Relaxed structures from a DFT study of the aqueous oxidation of the Si-Ge bond of Si(GeH3)(OH)2-GeH3 (a cluster model of SiGe) by peracetic acid with HF; 3 further explicit waters, its parts already together, multistep oxidation

They can include metastable forms and fragments. Learned potentials proposed many of the starting structures.

The reactants' complex (2 C, 1 F, 2 Ge, 19 H, 8 O and 1 Si atoms, singlet), relaxed in B3LYP-D4 in a continuum of water:
33
pbc="F F F"
O -0.829 0.086 -1.152
Si -1.591 1.113 -0.087
O -0.574 1.511 1.17
Ge -3.462 0.011 0.917
Ge -2.077 3.079 -1.36
O 1.584 0.463 -2.147
O 2.058 -0.853 -1.854
C 2.572 -0.975 -0.614
C 3.007 -2.381 -0.349
O 2.638 -0.052 0.177
F -0.018 -2.587 2.028
O -0.809 -2.485 -0.575
O 1.701 2.591 0.292
O 0.905 -0.407 2.407
H -0.822 -0.897 -0.939
H 0.246 2.018 0.9
H -2.99 -1.115 1.861
H -4.368 -0.612 -0.165
H -4.307 1.006 1.737
H -0.777 3.66 -1.961
H -2.723 4.167 -0.478
H -3.043 2.768 -2.523
H 0.632 0.402 -1.818
H 4.028 -2.363 0.058
H 2.96 -3.004 -1.25
H 2.337 -2.794 0.421
H 0.379 -1.644 2.198
H -1.708 -2.844 -0.626
H -0.55 -2.582 0.368
H 1.551 3.055 -0.546
H 2.085 1.723 0.041
H 0.275 0.268 2.044
H 1.687 -0.327 1.824

The products' complex (2 C, 1 F, 2 Ge, 19 H, 8 O and 1 Si atoms, singlet), relaxed in B3LYP-D4 in a continuum of water:
33
pbc="F F F"
O 1.863 -0.953 -0.442
Si 1.076 0.135 -1.361
O -0.529 0.068 -1.102
Ge 1.657 -0.19 -3.643
Ge -1.984 1.102 -1.544
O -1.381 -2.404 -0.052
O -1.301 1.213 1.999
C -0.301 2.069 2.103
C -0.695 3.486 1.808
O 0.845 1.736 2.401
F 1.553 1.624 -0.899
O 1.74 -0.844 2.155
O 1.056 -3.634 -0.638
O -0.937 -1.386 2.386
H -1.056 0.252 2.18
H -1.162 -1.551 -0.486
H 0.876 0.794 -4.535
H 3.165 0.026 -3.869
H 1.296 -1.627 -4.066
H -1.594 2.554 -1.247
H -3.093 0.56 -0.642
H -2.236 0.845 -3.036
H -0.601 -2.968 -0.259
H 0.127 4.172 2.043
H -1.598 3.755 2.376
H -0.944 3.562 0.737
H 1.138 -3.957 -1.548
H 1.521 0.106 2.308
H 0.876 -1.274 2.344
H 1.458 -2.737 -0.651
H 1.828 -0.908 0.573
H -1.169 -1.846 1.53
H -1.491 -1.781 3.076

An intermediate (2 C, 1 F, 2 Ge, 19 H, 8 O and 1 Si atoms, singlet), relaxed in B3LYP-D4 in a continuum of water:
33
pbc="F F F"
O -0.53 0.937 1.734
Si 0.428 1.194 0.188
O -0.778 0.275 -0.584
Ge 0.163 3.588 0.326
Ge 2.337 0.033 1.083
O 1.266 1.581 -1.412
O 1.992 0.469 -2.032
C 1.297 -0.192 -2.967
C 2.161 -1.186 -3.683
O 0.114 0.005 -3.194
F -2.832 1.389 2.007
O -0.153 -2.9 1.97
O -1.841 -1.852 0.305
O -3.874 -1.026 1.618
H -0.069 1.202 2.546
H -0.676 0.243 -1.559
H -1.342 3.942 0.41
H 0.8 4.093 1.645
H 0.768 4.436 -0.816
H 2.413 0.169 2.624
H 2.263 -1.49 0.797
H 3.692 0.518 0.521
H -0.096 -3.867 1.907
H 2.348 -0.8 -4.698
H 1.612 -2.134 -3.772
H 3.12 -1.341 -3.173
H -1.774 1.199 1.871
H 0.739 -2.58 1.751
H -4.672 -0.978 1.068
H -1.399 -0.991 -0.054
H -1.188 -2.283 0.956
H -3.608 -0.089 1.787
H -2.68 -1.562 0.829
